Relaxed crystal structures

Gd2SnO4 (Immm), relaxed in r2SCAN+rVV10:
{"group": "Immm", "cell": {"a": 3.161, "b": 3.46, "c": 18.289}, "sites": [["Gd", "4i", 0, 0, 0.3298], ["Sn", "2a", 0, 0, 0], ["O", "4i", 0, 0, 0.2001], ["O", "4j", 0.5, 0, 0.4206]]}

Gd2SnO4 (P21/c), relaxed in r2SCAN+rVV10:
{"group": "P2_1/n", "cell": {"a": 3.601, "b": 11.003, "c": 11.139, "beta": 89.24}, "sites": [["Gd", "4e", 0.2651, 0.1262, 0.7726], ["Gd", "4e", 0.2465, 0.1012, 0.3993], ["Sn", "4e", 0.4373, 0.1412, 0.0842], ["O", "4e", 0.2284, 0.0013, 0.2024], ["O", "4e", 0.24, 0.2575, 0.9426], ["O", "4e", 0.2723, 0.2472, 0.227], ["O", "4e", 0.746, -0.0306, 0.4053]]}

Gd2SnO4 (P21/c), relaxed in r2SCAN+rVV10:
{"group": "P2_1/c", "cell": {"a": 9.492, "b": 7.149, "c": 6.643, "beta": 105.78}, "sites": [["Gd", "4e", 0.1386, 0.1502, 0.4421], ["Gd", "4e", 0.5307, 0.6221, 0.2473], ["Sn", "4e", 0.1778, 0.6419, 0.4715], ["O", "4e", 0.2117, 0.4048, 0.6525], ["O", "4e", 0.0815, 0.4549, 0.2348], ["O", "4e", 0.3989, 0.642, 0.5122], ["O", "4e", 0.3817, 0.3932, 0.0618]]}

Gd2SnO4 (C2/c), relaxed in r2SCAN+rVV10:
{"group": "C2/c", "cell": {"a": 18.656, "b": 7.327, "c": 6.688, "beta": 106.01}, "sites": [["Gd", "8f", 0.8202, 0.906, 0.4425], ["Gd", "4e", 0, 0.3664, 0.25], ["Gd", "4e", 0, 0.8792, 0.25], ["Sn", "8f", 0.834, 0.378, 0.485], ["O", "8f", 0.8564, 0.1459, 0.6559], ["O", "8f", 0.792, 0.2073, 0.2332], ["O", "8f", 0.9458, 0.3836, 0.5237], ["O", "8f", 0.9454, 0.1295, 0.0527]]}

Gd2SnO4 (P21/m), relaxed in r2SCAN+rVV10:
{"group": "P2_1/m", "cell": {"a": 5.539, "b": 5.615, "c": 8.023, "beta": 104.65}, "sites": [["Gd", "2e", 0.0058, 0.25, 0.1358], ["Gd", "2e", 0.4046, 0.25, 0.8543], ["Sn", "2e", 0.8248, 0.25, 0.5266], ["O", "4f", 0.113, 0.0001, 0.6651], ["O", "4f", 0.2667, 0.001, 0.0384]]}

Gd2SnO4 (Pnma), relaxed in r2SCAN+rVV10:
{"group": "Pnma", "cell": {"a": 6.981, "b": 5.632, "c": 11.952}, "sites": [["Gd", "4c", 0.4023, 0.75, 0.0817], ["Gd", "4c", 0.8607, 0.75, 0.7105], ["Sn", "4c", 0.1053, 0.25, 0.8822], ["O", "8d", 0.331, 0.0095, 0.935], ["O", "8d", 0.1217, 0.0055, 0.7376]]}

Gd2SnO4 (C2/c), relaxed in r2SCAN+rVV10:
{"group": "C2/c", "cell": {"a": 18.936, "b": 7.092, "c": 6.672, "beta": 91.53}, "sites": [["Gd", "8f", 0.0788, 0.1024, 0.3962], ["Gd", "8f", 0.235, 0.1331, 0.7365], ["Sn", "8f", 0.0893, 0.3908, 0.9022], ["O", "8f", 0.0443, 0.1716, 0.0697], ["O", "8f", 0.1096, 0.1645, 0.7186], ["O", "8f", 0.1955, 0.1386, 0.3866], ["O", "8f", 0.1978, 0.3907, 0.9504]]}
